Relaxed point defects in NaHf2Cu3O6 (C2/m)

Each is one defect in a periodic cell, named by the atoms that it adds and removes. Nearby atoms may have rearranged, and its site needn't be the most stable one. Unless it was free, the lattice is the bulk crystal's, which may come from another functional.

One O vacancy (Cu15Hf10Na5O29, charge +2), loosely relaxed in r2SCAN:
59
Lattice="-7.5942 0 5.7925 0 9.8725 0 -6.6289 4.9363 -5.7699" pbc="T T T"
O -7.712 6.814 -4.706
O -7.298 9.874 -4.678
O -7.716 12.939 -4.709
Cu -7.637 6.847 -2.874
Cu -4.702 7.915 -2.917
Cu -7.585 9.855 -2.862
Cu -4.685 11.891 -2.915
Cu -7.63 12.905 -2.878
Cu -3.799 4.802 -2.578
O -1.806 3.08 -1.092
O -4.956 4.939 -1.11
O -1.813 6.78 -1.082
O -4.613 7.992 -1.095
O -10.28 8.221 -1.082
O -10.282 11.525 -1.085
O -4.6 11.768 -1.095
O -7.512 12.95 -1.05
O -7.517 6.795 -1.046
O -7.812 9.863 -1.034
O -2.198 9.875 -1.04
O -10.856 4.937 -0.9
Hf -11.319 6.816 -0.231
Hf -11.322 12.935 -0.235
Hf -5.697 6.557 -0.055
Na -5.657 9.874 -0.104
Hf -5.699 3.319 -0.047
Hf -0.04 3.3 -0.026
Hf -0.044 6.577 -0.023
Hf -2.884 8.238 0.042
Hf -2.881 1.633 0.056
Na -8.574 4.936 0.075
Hf -8.466 8.252 0.081
Hf -8.459 11.481 0.064
Na -2.843 4.94 0.203
Na -11.393 9.874 0.282
O -9.677 3.056 1.036
O -9.69 6.805 1.047
O -3.947 3.092 1.069
O -6.396 4.939 1.064
O -3.95 6.788 1.066
O -12.444 7.927 1.053
O -6.705 8.035 1.067
O -3.604 9.873 1.15
O -6.705 11.709 1.066
O -12.44 11.828 1.057
O -9.2 9.874 1.16
Cu -6.556 1.776 2.882
Cu -9.609 3.148 2.873
Cu -3.805 3.196 2.873
Cu -6.582 4.939 2.897
Cu -9.67 6.67 2.888
Cu -3.829 6.686 2.873
Cu -6.525 8.096 2.88
Cu -9.504 9.878 2.955
Cu -4.027 9.871 2.967
O -6.573 1.822 4.708
O -6.869 4.94 4.718
O -6.573 8.048 4.705
Na -7.679 9.874 5.661

One Cu vacancy (Cu14Hf10Na5O30, charge -1), loosely relaxed in r2SCAN:
59
Lattice="-7.5942 0 5.7925 0 9.8725 0 -6.6289 4.9363 -5.7699" pbc="T T T"
Hf -6.644 8.277 -5.734
Hf -6.642 11.469 -5.727
O -7.335 9.872 -4.753
O -7.68 6.756 -4.702
O -7.685 12.987 -4.701
Cu -10.412 4.935 -2.865
Cu -4.747 4.938 -2.894
Cu -7.591 6.652 -2.877
Cu -4.659 7.985 -2.888
Cu -4.662 11.764 -2.89
Cu -7.576 13.093 -2.879
O -7.483 3.115 -1.055
O -1.787 3.072 -1.051
O -4.96 4.939 -1.072
O -7.479 6.756 -1.055
O -1.782 6.798 -1.053
O -10.319 8.019 -1.054
O -4.616 8.014 -1.062
O -2.161 9.874 -1.062
O -10.315 11.725 -1.057
O -4.608 11.734 -1.065
O -10.655 4.937 -1.048
O -7.823 9.872 -1.01
Na -5.705 9.873 -0.066
Hf -2.839 1.644 0.031
Hf -5.694 3.293 -0.019
Hf -11.378 6.583 0.02
Hf -5.695 6.579 -0.006
Hf -2.838 8.228 0.018
Hf -8.519 8.278 -0.032
Na -11.377 9.872 0.018
Hf -8.518 11.464 -0.025
Hf -11.378 13.161 0.013
Na -8.544 4.934 0.08
Na -2.828 4.935 0.079
O -6.746 1.863 1.062
O -9.614 3.06 1.092
O -3.926 3.074 1.077
O -12.1 4.935 1.081
O -6.373 4.933 1.075
O -9.611 6.808 1.091
O -3.919 6.794 1.074
O -12.442 8.018 1.091
O -6.751 8.01 1.065
O -9.3 9.871 1.105
O -3.572 9.87 1.082
O -12.436 11.725 1.089
Cu -6.615 1.885 2.89
Cu -3.875 3.043 2.902
Cu -9.512 3.05 2.915
Cu -6.557 4.935 2.898
Cu -9.524 6.819 2.914
Cu -3.876 6.822 2.899
Cu -6.603 7.989 2.891
Cu -9.57 9.872 2.908
O -6.514 1.873 4.713
O -6.828 4.937 4.701
O -6.517 8.001 4.714
Na -7.584 9.873 5.725

One Hf vacancy (Cu15Hf9Na5O30, charge -4), loosely relaxed in r2SCAN:
59
Lattice="-7.5942 0 5.7925 0 9.8725 0 -6.6289 4.9363 -5.7699" pbc="T T T"
Hf -6.628 11.483 -5.765
O -7.68 13.131 -4.726
O -7.917 6.509 -4.567
O -7.464 10.227 -4.561
Cu -4.638 4.897 -2.881
Cu -10.406 7.997 -2.877
Cu -4.755 11.739 -2.879
Cu -7.601 13.04 -2.904
Cu -7.672 6.624 -2.818
Cu -4.507 8.024 -2.834
Cu -7.67 10.047 -2.814
O -2.157 3.066 -1.165
O -4.967 4.924 -1.08
O -1.808 6.839 -1.064
O -10.224 8.018 -1.059
O -2.211 9.858 -1.081
O -4.764 11.634 -1.05
O -10.34 11.666 -1.056
O -7.523 12.961 -1.072
O -10.508 4.883 -1.046
O -7.428 6.788 -1.019
O -4.636 8 -1.019
O -7.809 9.843 -1.008
Hf -5.691 3.258 -0.054
Hf -2.796 1.685 0.017
Na -8.515 4.91 0.044
Na -2.697 4.876 0.016
Hf -11.421 6.62 0.002
Hf -5.659 6.556 0.023
Na -11.522 9.813 0.004
Na -5.707 9.847 -0.018
Hf -8.566 11.495 0.002
Hf -11.392 13.198 -0.049
Hf -8.527 8.189 0.074
Hf -2.825 8.26 0.066
O -9.586 3.066 1.043
O -6.412 4.905 1.032
O -6.792 11.728 1.038
O -3.994 3.078 1.08
O -12.008 4.922 1.101
O -9.457 6.701 1.075
O -3.88 6.728 1.072
O -6.697 8.024 1.095
O -3.712 9.818 1.061
O -9.253 9.859 1.099
O -12.409 11.779 1.088
O -12.061 8.008 1.19
Cu -6.569 1.699 2.841
Cu -6.548 5.12 2.836
Cu -9.705 3.09 2.859
Cu -3.806 6.693 2.894
Cu -9.473 6.8 2.903
Cu -6.613 8.099 2.928
Cu -9.578 9.827 2.901
Cu -3.793 9.843 2.893
O -6.306 1.59 4.587
O -6.749 5.305 4.582
O -6.543 8.198 4.751
Na -7.591 0.169 5.788

One Hf vacancy (Cu15Hf9Na5O30, charge -3, atomic moments summing to 1 μB), loosely relaxed in r2SCAN:
59
Lattice="-7.5942 0 5.7925 0 9.8725 0 -6.6289 4.9363 -5.7699" pbc="T T T"
Hf -6.627 11.475 -5.767
O -7.677 13.124 -4.72
O -7.919 6.522 -4.564
O -7.457 10.223 -4.556
Cu -4.615 4.885 -2.878
Cu -10.41 7.979 -2.875
Cu -4.739 11.752 -2.884
Cu -7.594 13.01 -2.904
Cu -7.668 6.664 -2.824
Cu -4.46 8.017 -2.841
Cu -7.676 10.046 -2.814
O -2.156 3.067 -1.169
O -4.964 4.922 -1.082
O -1.81 6.843 -1.065
O -10.225 8.008 -1.061
O -2.215 9.856 -1.084
O -4.757 11.644 -1.059
O -10.334 11.673 -1.056
O -7.52 12.954 -1.076
O -10.51 4.887 -1.048
O -7.424 6.8 -1.028
O -4.626 7.998 -1.031
O -7.812 9.846 -1.01
Hf -11.398 13.197 -0.059
Hf -2.802 1.674 0.02
Hf -5.696 3.258 -0.047
Na -8.515 4.911 0.043
Na -2.7 4.874 0.029
Na -14.221 5.106 0.023
Hf -11.417 6.61 -0.003
Hf -5.655 6.557 0.019
Na -11.521 9.808 -0.006
Na -5.707 9.849 -0.021
Hf -8.565 11.492 0.003
Hf -8.523 8.195 0.07
Hf -2.825 8.261 0.077
O -6.409 4.91 1.028
O -6.794 11.735 1.05
O -9.596 3.062 1.053
O -3.995 3.069 1.084
O -12.004 4.919 1.105
O -9.46 6.708 1.081
O -3.883 6.734 1.075
O -6.699 8.019 1.099
O -3.713 9.822 1.066
O -9.257 9.859 1.104
O -12.405 11.779 1.087
O -12.062 8 1.191
Cu -6.566 1.723 2.849
Cu -6.541 5.123 2.831
Cu -9.752 3.087 2.863
Cu -3.806 6.702 2.895
Cu -9.487 6.812 2.906
Cu -6.621 8.08 2.928
Cu -9.596 9.817 2.9
Cu -3.793 9.844 2.893
O -6.31 1.599 4.589
O -6.754 5.304 4.573
O -6.549 8.196 4.745

One interstitial Hf atom (Cu15Hf11Na5O30, charge +4), loosely relaxed in r2SCAN:
61
Lattice="-7.5942 0 5.7925 0 9.8725 0 -6.6289 4.9363 -5.7699" pbc="T T T"
Hf -6.686 8.254 -5.725
Hf -6.681 11.493 -5.715
Na -6.55 4.939 -5.417
O -7.745 6.776 -4.731
O -7.744 12.975 -4.729
O -7.277 9.872 -4.58
Cu -10.271 4.939 -2.939
Cu -7.605 6.781 -2.899
Cu -10.267 7.81 -2.949
Cu -10.281 11.942 -2.946
Cu -7.598 12.968 -2.899
Cu -4.719 4.935 -2.826
Cu -5.073 7.766 -2.846
Cu -7.512 9.868 -2.77
Cu -5.072 11.976 -2.844
O -2.65 9.875 -1.696
Na -11.38 9.872 -1.179
O -1.76 3.114 -1.06
O -10.651 4.94 -1.094
O -7.461 6.803 -1.06
O -1.752 6.763 -1.058
O -10.248 7.908 -1.125
O -4.747 7.983 -1.058
O -10.245 11.84 -1.123
O -4.75 11.756 -1.056
O -7.464 12.941 -1.059
O -5.029 4.936 -1.013
O -7.832 9.872 -0.955
Hf -2.91 1.673 -0.121
Hf -2.912 8.199 -0.12
Na -8.527 4.937 -0.022
Na -2.87 4.937 0.042
Hf -11.308 6.55 0.001
Hf -8.515 8.185 -0.017
Hf -8.511 11.561 -0.011
Hf -11.309 13.201 -0.004
Hf -5.728 3.317 0.094
Hf -5.729 6.556 0.098
Na -5.707 9.873 0.154
O -3.891 3.032 1.024
O -3.889 6.838 1.026
O -3.405 9.873 0.965
O -9.609 3.043 1.116
O -6.494 4.935 1.127
O -9.607 6.835 1.117
O -9.524 9.873 1.115
O -6.819 1.868 1.185
O -11.983 4.939 1.155
O -6.822 8.006 1.184
O -12.222 8.339 1.186
O -12.218 11.41 1.186
Hf -11.192 9.87 2.153
Cu -9.379 3.141 2.912
Cu -6.987 4.943 2.875
Cu -9.386 6.752 2.916
Cu -6.742 1.801 3.023
Cu -6.729 8.059 3.021
Cu -8.526 9.838 3.043
O -7.047 4.939 4.701
O -6.5 1.901 4.866
O -6.502 7.974 4.866

One interstitial Hf atom (Cu15Hf11Na5O30, charge +3, atomic moments summing to 0.8 μB), relaxed in r2SCAN:
61
Lattice="-7.5942 0 5.7925 0 9.8725 0 -6.6289 4.9363 -5.7699" pbc="T T T"
Hf -6.674 8.246 -5.729
Hf -6.667 11.498 -5.715
Na -6.515 4.938 -5.532
O -7.737 6.757 -4.743
O -7.734 12.993 -4.74
O -7.256 9.868 -4.574
Cu -10.243 7.799 -2.953
Cu -10.259 11.955 -2.956
Cu -10.278 4.937 -2.936
Cu -7.6 6.755 -2.909
Cu -7.594 12.997 -2.907
Cu -4.752 4.935 -2.836
Cu -5.085 7.756 -2.846
Cu -7.487 9.865 -2.766
Cu -5.095 11.982 -2.837
O -2.801 9.877 -1.701
Na -11.346 9.874 -1.196
O -10.641 4.941 -1.088
O -7.473 6.798 -1.069
O -10.222 7.889 -1.131
O -4.746 7.962 -1.06
O -4.754 11.776 -1.05
O -10.223 11.861 -1.136
O -7.475 12.952 -1.067
O -1.763 3.124 -1.048
O -5.043 4.932 -1.021
O -1.754 6.748 -1.042
O -7.809 9.873 -0.956
Hf -2.916 1.671 -0.127
Hf -2.913 8.198 -0.127
Na -8.527 4.941 -0.039
Na -2.87 4.936 0.024
Hf -11.297 6.559 0.009
Hf -8.499 8.199 0.014
Hf -8.501 11.55 0.008
Hf -11.296 13.2 -0.001
Hf -5.741 3.31 0.103
Hf -5.74 6.56 0.094
Na -5.701 9.873 0.167
O -3.884 3.036 1.023
O -3.881 6.833 1.018
O -9.609 9.875 0.992
O -3.408 9.871 0.969
O -9.6 3.031 1.126
O -6.501 4.937 1.128
O -9.595 6.843 1.13
O -6.793 7.997 1.15
O -6.802 1.875 1.153
O -11.98 4.939 1.153
O -12.22 8.329 1.193
O -12.224 11.417 1.202
Hf -11.195 9.874 2.12
Cu -9.337 3.094 2.922
Cu -6.992 4.941 2.878
Cu -9.337 6.805 2.929
Cu -6.82 1.619 3.031
Cu -6.795 8.241 3.027
Cu -8.595 9.848 3.298
O -7.033 4.938 4.705
O -6.463 1.934 4.888
O -6.461 7.931 4.887

O in place of one Na atom (Cu15Hf10Na4O31, charge -1), loosely relaxed in r2SCAN:
60
Lattice="-7.5942 0 5.7925 0 9.8725 0 -6.6289 4.9363 -5.7699" pbc="T T T"
O -7.292 9.867 -4.712
O -7.755 7.011 -4.573
O -7.751 12.73 -4.579
Cu -10.388 8.001 -2.858
Cu -4.687 8.005 -2.853
Cu -7.537 9.868 -2.895
Cu -10.4 11.735 -2.856
Cu -4.691 11.706 -2.854
Cu -4.623 4.941 -2.817
Cu -7.613 6.886 -2.791
Cu -7.604 12.841 -2.796
O -2.708 9.872 -1.39
O -1.751 3.007 -1.084
O -10.666 4.931 -1.053
O -1.75 6.844 -1.084
O -7.765 9.867 -1.076
O -7.443 3.136 -1
O -4.94 4.932 -1.014
O -7.44 6.724 -0.996
O -10.293 7.996 -1.042
O -4.603 7.956 -1.027
O -10.29 11.736 -1.042
O -4.598 11.773 -1.029
O -1.461 9.863 -0.492
Na -11.384 9.866 -0.092
Na -2.789 4.929 0.015
Hf -11.385 6.554 0.049
Hf -14.201 8.196 0.028
Hf -8.507 8.212 -0.026
Na -5.651 9.868 -0.047
Hf -14.198 11.536 0.029
Hf -8.505 11.521 -0.021
Hf -11.385 13.179 0.044
Hf -2.787 1.628 0.073
Hf -5.651 3.291 0.051
Na -8.522 4.929 0.063
Hf -5.654 6.569 0.063
Hf -2.788 8.23 0.064
O -9.265 9.867 0.97
O -9.559 3.06 1.075
O -3.866 3.085 1.094
O -6.372 4.927 1.124
O -9.557 6.8 1.075
O -3.862 6.775 1.096
O -12.424 8.008 1.118
O -6.73 8.052 1.071
O -3.618 9.864 1.079
O -12.419 11.723 1.117
O -6.727 11.686 1.071
O -11.93 4.93 1.179
Cu -9.839 9.898 2.663
Cu -6.561 1.879 2.887
Cu -9.46 3.037 2.893
Cu -6.633 4.928 2.927
Cu -9.486 6.802 2.895
Cu -6.537 7.988 2.884
Cu -3.848 9.864 2.896
O -6.431 1.942 4.694
O -6.896 4.929 4.729
O -6.432 7.918 4.694

O in place of one Na atom (Cu15Hf10Na4O31, charge -3), loosely relaxed in r2SCAN:
60
Lattice="-7.5942 0 5.7925 0 9.8725 0 -6.6289 4.9363 -5.7699" pbc="T T T"
Hf -6.554 8.022 -5.506
O -7.31 9.836 -4.673
O -7.766 12.818 -4.697
O -8.145 7.046 -4.557
O -5.716 6.507 -4.42
Cu -4.559 8.295 -2.972
Cu -7.515 9.832 -2.871
Cu -4.766 11.615 -2.942
Cu -7.639 12.874 -2.894
Cu -4.532 4.843 -2.82
Cu -7.806 6.801 -2.812
O -2.278 9.833 -1.163
O -1.712 2.976 -1.093
O -4.985 4.925 -1.056
O -10.801 4.95 -1.093
O -1.803 6.744 -1.081
O -10.31 7.916 -1.099
O -4.641 7.976 -1.125
O -7.795 9.805 -1.071
O -10.239 11.705 -1.132
O -4.723 11.703 -1.112
O -7.517 12.942 -1.076
O -7.502 6.684 -1.027
Na -11.403 9.855 -0.507
Hf -2.886 1.629 -0.109
Hf -11.369 13.131 -0.064
Hf -5.737 3.301 -0.026
Na -8.647 4.91 0.028
Na -2.791 4.862 0.039
Hf -5.704 6.572 -0.031
Hf -8.625 8.154 -0.045
Hf -2.816 8.224 -0.033
Na -5.697 9.827 -0.007
Hf -8.519 11.439 0.005
Hf -11.594 6.544 0.28
O -9.548 2.962 1.048
O -4.023 3.059 1.018
O -3.924 6.764 1.017
O -6.76 8.008 1.026
O -12.137 8.52 0.98
O -9.256 9.816 1.029
O -3.587 9.838 1.043
O -12.434 11.692 1.029
O -6.743 11.678 1.037
O -6.473 4.926 1.052
O -9.612 6.767 1.09
O -11.592 4.695 1.257
Cu -3.754 6.833 2.826
Cu -6.601 7.951 2.838
Cu -9.687 9.794 2.811
Cu -6.537 2.002 2.854
Cu -3.858 2.94 2.853
Cu -9.399 3.022 2.88
Cu -6.803 4.843 2.868
Cu -9.537 6.74 2.902
Cu -3.892 9.912 2.865
O -6.416 2.05 4.649
O -6.482 7.872 4.642
O -7.016 4.88 4.68
Hf -7.578 6.504 5.759

O in place of one Na atom (Cu15Hf10Na4O31, charge -2, atomic moments summing to 0.9 μB), loosely relaxed in r2SCAN:
60
Lattice="-7.5942 0 5.7925 0 9.8725 0 -6.6289 4.9363 -5.7699" pbc="T T T"
Hf -6.568 8.084 -5.512
O -7.334 9.843 -4.667
O -7.764 12.826 -4.694
O -8.003 6.868 -4.642
O -5.563 6.786 -4.032
Cu -4.604 8.193 -3.064
Cu -7.784 6.688 -2.859
Cu -7.567 9.877 -2.868
Cu -4.781 11.696 -2.939
Cu -7.61 12.871 -2.882
Cu -4.647 4.774 -2.843
O -4.637 7.95 -1.179
O -2.324 9.807 -1.205
O -1.713 3.014 -1.08
O -10.773 4.983 -1.079
O -7.505 6.687 -1.059
O -1.796 6.753 -1.086
O -10.323 7.886 -1.093
O -7.816 9.834 -1.067
O -10.221 11.744 -1.137
O -4.721 11.703 -1.107
O -7.484 12.918 -1.055
O -4.989 4.887 -1.048
Na -11.381 9.886 -0.595
Hf -2.866 1.609 -0.138
Hf -5.706 6.553 -0.056
Hf -8.601 8.166 -0.069
Hf -11.389 13.149 -0.089
Hf -5.721 3.274 0.027
Na -8.613 4.909 -0.009
Na -2.807 4.871 -0.004
Hf -2.829 8.214 -0.021
Na -5.701 9.832 -0.007
Hf -8.529 11.473 0.045
Hf -11.531 6.562 0.265
O -12.109 8.566 0.907
O -3.96 3.025 1.026
O -3.94 6.77 1.009
O -6.764 8.002 0.996
O -9.264 9.816 1.018
O -3.577 9.837 1.041
O -12.444 11.718 1.027
O -9.59 3.015 1.058
O -6.457 4.925 1.069
O -9.596 6.766 1.088
O -6.759 11.689 1.114
O -11.795 4.738 1.191
Cu -3.738 6.862 2.818
Cu -6.611 7.932 2.808
Cu -9.684 9.792 2.79
Cu -3.849 0.056 2.872
Cu -6.59 1.927 2.95
Cu -3.806 2.89 2.854
Cu -9.426 3.076 2.889
Cu -6.834 4.839 2.875
Cu -9.477 6.727 2.896
O -6.481 7.847 4.61
O -7.032 4.854 4.698
O -6.485 1.93 4.775
Hf -7.585 6.524 5.761

O in place of one Cu atom (Cu14Hf10Na5O31, charge +1), loosely relaxed in r2SCAN:
60
Lattice="-7.5942 0 5.7925 0 9.8725 0 -6.6289 4.9363 -5.7699" pbc="T T T"
Na -6.639 4.905 -5.688
O -7.714 6.707 -4.805
O -7.33 9.818 -4.674
O -7.691 12.844 -4.682
Cu -4.638 4.886 -2.854
Cu -4.81 7.879 -2.858
Cu -7.597 9.791 -2.853
Cu -4.755 11.745 -2.905
Cu -7.578 12.765 -2.874
Cu -10.427 11.727 -2.84
O -6.733 8.032 -2.475
O -7.222 7.224 -1.313
O -1.85 3.127 -1.07
O -10.729 4.906 -1.093
O -5.001 4.947 -1.059
O -1.779 6.751 -1.1
O -4.522 7.915 -1.053
O -10.301 8.004 -1.052
O -2.149 9.834 -1.061
O -7.928 9.943 -1.051
O -4.646 11.731 -1.089
O -7.496 12.925 -1.063
O -10.334 11.729 -1.022
Na -8.571 4.901 -0.09
Na -5.699 9.85 -0.1
Hf -2.827 1.622 0.042
Hf -0.063 3.187 0.03
Hf -5.691 3.273 -0.016
Na -2.851 4.913 0.018
Hf -11.385 6.551 -0.005
Hf -2.799 8.216 0.015
Hf -8.569 8.302 0.043
Na -11.416 9.843 -0.025
Hf -11.424 13.15 0.027
Hf -5.627 6.569 0.077
Hf -8.565 11.552 0.072
O -6.492 4.942 1.024
O -9.54 6.736 1.021
O -9.625 3.131 1.093
O -3.95 3.06 1.083
O -12.059 4.928 1.116
O -3.902 6.761 1.112
O -12.444 7.962 1.109
O -6.798 7.965 1.082
O -3.612 9.823 1.058
O -9.273 9.873 1.119
O -12.46 11.68 1.067
O -6.757 11.72 1.077
Cu -6.587 1.844 2.894
Cu -3.897 3.079 2.904
Cu -9.581 3.218 2.915
Cu -6.746 4.9 2.853
Cu -9.452 6.704 2.86
Cu -6.705 7.988 2.906
Cu -9.5 9.832 2.93
Cu -3.934 9.798 2.856
O -6.518 1.83 4.714
O -6.923 4.869 4.68
O -6.57 8.008 4.725
Hf -7.594 6.496 5.737

O in place of one Cu atom (Cu14Hf10Na5O31, charge -1), loosely relaxed in r2SCAN:
60
Lattice="-7.5942 0 5.7925 0 9.8725 0 -6.6289 4.9363 -5.7699" pbc="T T T"
Hf -6.646 8.279 -5.743
Hf -6.645 11.457 -5.734
O -7.348 9.866 -4.77
O -7.675 6.75 -4.742
O -7.68 12.986 -4.743
Cu -4.79 4.931 -2.893
Cu -7.594 6.619 -2.922
Cu -4.683 8.036 -2.883
Cu -4.688 11.699 -2.88
Cu -7.575 13.119 -2.925
Cu -10.275 4.934 -2.83
O -8.598 9.867 -1.581
O -1.778 3.073 -1.09
O -4.974 4.931 -1.076
O -7.481 6.759 -1.104
O -1.775 6.786 -1.09
O -10.386 7.951 -1.086
O -4.628 8.037 -1.059
O -2.16 9.869 -1.136
O -4.625 11.697 -1.056
O -10.387 11.775 -1.09
O -7.48 12.971 -1.107
O -10.652 4.93 -1.028
O -7.288 9.863 -0.876
Hf -8.551 8.255 -0.128
Hf -8.548 11.475 -0.13
Hf -2.827 1.637 -0.03
Hf -5.703 3.277 -0.025
Hf -11.403 6.574 0.034
Hf -5.704 6.584 -0.021
Hf -2.827 8.224 -0.041
Na -11.372 9.861 -0.041
Hf -11.402 13.156 0.029
Na -8.536 4.925 0.07
Na -2.842 4.926 0.079
Na -5.614 9.869 0.449
O -9.584 3.012 1.041
O -3.921 3.052 1.045
O -9.579 6.842 1.043
O -3.917 6.807 1.04
O -9.243 9.864 1.011
O -6.801 1.921 1.074
O -12.123 4.929 1.092
O -6.376 4.93 1.059
O -6.8 7.946 1.075
O -12.447 8.033 1.093
O -3.45 9.865 1.106
O -12.443 11.699 1.095
Cu -9.514 9.87 2.831
Cu -6.684 1.946 2.899
Cu -9.463 3.005 2.87
Cu -3.905 3.011 2.868
Cu -6.561 4.939 2.882
Cu -9.475 6.849 2.872
Cu -3.92 6.83 2.864
Cu -6.672 7.906 2.898
O -6.522 1.863 4.716
O -6.829 4.933 4.687
O -6.525 7.996 4.718
Na -7.596 9.866 5.69

O in place of one Cu atom (Cu14Hf10Na5O31, charge -3), loosely relaxed in r2SCAN:
60
Lattice="-7.5942 0 5.7925 0 9.8725 0 -6.6289 4.9363 -5.7699" pbc="T T T"
Hf -6.677 8.136 -5.712
O -7.693 6.677 -4.834
O -7.286 9.863 -4.706
O -7.666 12.907 -4.725
Cu -4.961 11.573 -2.905
Cu -7.508 12.777 -2.878
Cu -4.636 4.822 -2.831
Cu -4.692 8.08 -2.824
Cu -7.364 10.033 -2.825
Cu -10.357 11.713 -2.846
O -8.693 8.558 -2.469
O -2.168 9.808 -1.156
O -1.845 3.157 -1.057
O -1.756 6.765 -1.121
O -4.644 11.658 -1.095
O -7.473 3.088 -1.037
O -10.725 4.925 -1.044
O -4.88 4.909 -1.025
O -7.411 6.6 -0.994
O -10.613 7.996 -0.968
O -4.614 7.996 -1.015
O -10.255 11.696 -1.021
O -7.484 10.087 -0.921
Hf -8.526 8.233 -0.558
Hf -2.803 1.604 -0.008
Hf -5.66 3.267 -0.05
Na -8.519 4.924 0.014
Hf -5.757 6.573 0.036
Hf -2.826 8.179 -0.009
Na -11.394 9.825 0.044
Hf -11.366 13.128 -0.021
Hf -8.476 11.475 0.115
Na -2.852 4.88 0.248
Hf -11.379 6.558 0.157
Na -5.632 9.879 0.226
O -3.94 2.955 1.043
O -9.544 6.763 0.994
O -6.738 8.061 1.013
O -9.257 9.79 0.964
O -12.427 11.674 1.037
O -9.609 3.12 1.101
O -12.104 4.82 1.138
O -6.337 4.889 1.1
O -3.852 6.775 1.105
O -3.493 9.821 1.088
O -6.731 1.94 1.164
O -12.5 7.993 1.176
Cu -9.438 6.806 2.822
Cu -6.672 8.026 2.833
Cu -9.516 9.696 2.793
Cu -3.962 3.021 2.913
Cu -9.535 3.226 2.92
Cu -6.559 4.816 2.912
Cu -3.849 9.868 2.9
Cu -6.478 1.962 2.98
O -6.884 4.873 4.706
O -6.521 7.975 4.671
O -6.55 1.791 4.809
Hf -7.583 6.508 5.761
Na -7.593 9.82 5.785

O in place of one Cu atom (Cu14Hf10Na5O31, charge -2, atomic moments summing to 1 μB), loosely relaxed in r2SCAN:
60
Lattice="-7.5942 0 5.7925 0 9.8725 0 -6.6289 4.9363 -5.7699" pbc="T T T"
Na -6.631 14.753 -5.751
Hf -6.67 8.139 -5.702
O -7.688 6.694 -4.809
O -7.263 9.87 -4.687
O -7.669 12.872 -4.714
Cu -4.84 11.645 -2.914
Cu -7.534 12.811 -2.879
Cu -4.631 4.826 -2.833
Cu -4.655 8.044 -2.83
Cu -7.424 9.995 -2.812
Cu -10.365 11.719 -2.846
O -8.799 8.683 -2.471
O -1.832 3.15 -1.051
O -1.766 6.765 -1.121
O -2.159 9.807 -1.141
O -4.624 11.668 -1.099
O -10.714 4.918 -1.042
O -4.894 4.918 -1.031
O -7.431 6.643 -1.03
O -10.582 7.955 -0.994
O -4.613 7.992 -1.017
O -10.249 11.684 -1.021
O -7.471 12.935 -1.047
O -7.498 10.048 -0.929
Hf -8.534 8.227 -0.48
Hf -5.658 3.273 -0.066
Hf -2.788 1.596 -0.001
Na -8.518 4.93 -0.007
Hf -5.769 6.58 0.026
Hf -2.832 8.177 0.001
Na -11.39 9.814 0.038
Hf -11.359 13.118 -0.027
Hf -8.479 11.473 0.123
Na -2.848 4.891 0.228
Hf -11.38 6.537 0.17
Na -5.619 9.872 0.207
O -9.536 6.796 0.992
O -6.764 8.063 1.013
O -9.249 9.782 0.977
O -12.437 11.678 1.039
O -3.941 2.96 1.052
O -9.602 3.104 1.102
O -12.09 4.814 1.137
O -6.347 4.885 1.09
O -3.88 6.778 1.105
O -3.489 9.821 1.098
O -6.723 1.935 1.163
O -12.479 7.989 1.167
Cu -9.446 6.828 2.823
Cu -6.685 8.04 2.833
Cu -9.509 9.7 2.81
Cu -3.914 3.032 2.915
Cu -9.534 3.204 2.924
Cu -6.596 4.835 2.896
Cu -3.832 9.818 2.908
Cu -6.543 1.909 2.978
O -6.885 4.864 4.697
O -6.519 7.982 4.669
O -6.535 1.794 4.8
Hf -7.581 6.51 5.721

O in place of one Hf atom (Cu15Hf9Na5O31, charge -4), loosely relaxed in r2SCAN:
60
Lattice="-7.5942 0 5.7925 0 9.8725 0 -6.6289 4.9363 -5.7699" pbc="T T T"
O -7.706 13.166 -4.734
O -7.525 10.27 -4.567
O -7.987 6.507 -4.544
Cu -4.627 4.942 -2.876
Cu -4.753 11.727 -2.909
Cu -7.671 13.068 -2.917
Cu -7.725 6.627 -2.8
Cu -7.746 10.064 -2.828
Cu -4.384 8.069 -2.725
O -2.176 3.075 -1.165
O -4.988 4.958 -1.086
O -1.863 6.877 -1.072
O -10.258 8.014 -1.087
O -2.253 9.865 -1.08
O -4.782 11.638 -1.086
O -10.387 11.683 -1.063
O -7.57 12.982 -1.095
O -10.495 4.872 -1.036
O -7.458 6.799 -1.006
O -4.701 8.024 -0.963
O -7.87 9.832 -1.03
Na -11.585 9.834 -0.205
Hf -5.722 3.267 -0.113
Hf -11.452 6.599 -0.08
Na -0.026 0.206 0.018
Hf -2.836 1.691 0.012
Na -8.541 4.902 0.046
Na -2.738 4.893 -0.005
Hf -0.047 6.578 -0.006
Na -5.753 9.863 -0.042
Hf -8.602 11.497 -0.023
Hf -11.427 13.213 -0.037
Hf -5.705 6.563 0.059
Hf -8.571 8.194 0.088
Hf -2.864 8.282 0.095
O -12.879 7.921 0.484
O -9.616 3.053 1.044
O -6.455 4.886 1.004
O -6.81 11.728 0.959
O -4.043 3.089 1.052
O -12.016 4.969 1.108
O -9.483 6.676 1.061
O -3.904 6.724 1.075
O -6.742 8.044 1.107
O -3.768 9.837 1.062
O -9.248 9.879 1.106
O -12.436 11.762 1.065
O -11.646 8.226 1.325
Cu -6.532 1.507 2.712
Cu -6.641 5.142 2.788
Cu -9.74 3.096 2.858
Cu -3.808 3.058 2.864
Cu -3.815 6.718 2.889
Cu -9.503 6.799 2.892
Cu -6.637 8.176 2.938
Cu -9.592 9.844 2.904
Cu -3.843 9.829 2.895
O -6.228 1.238 4.411
O -6.87 5.355 4.517
O -6.568 8.2 4.766
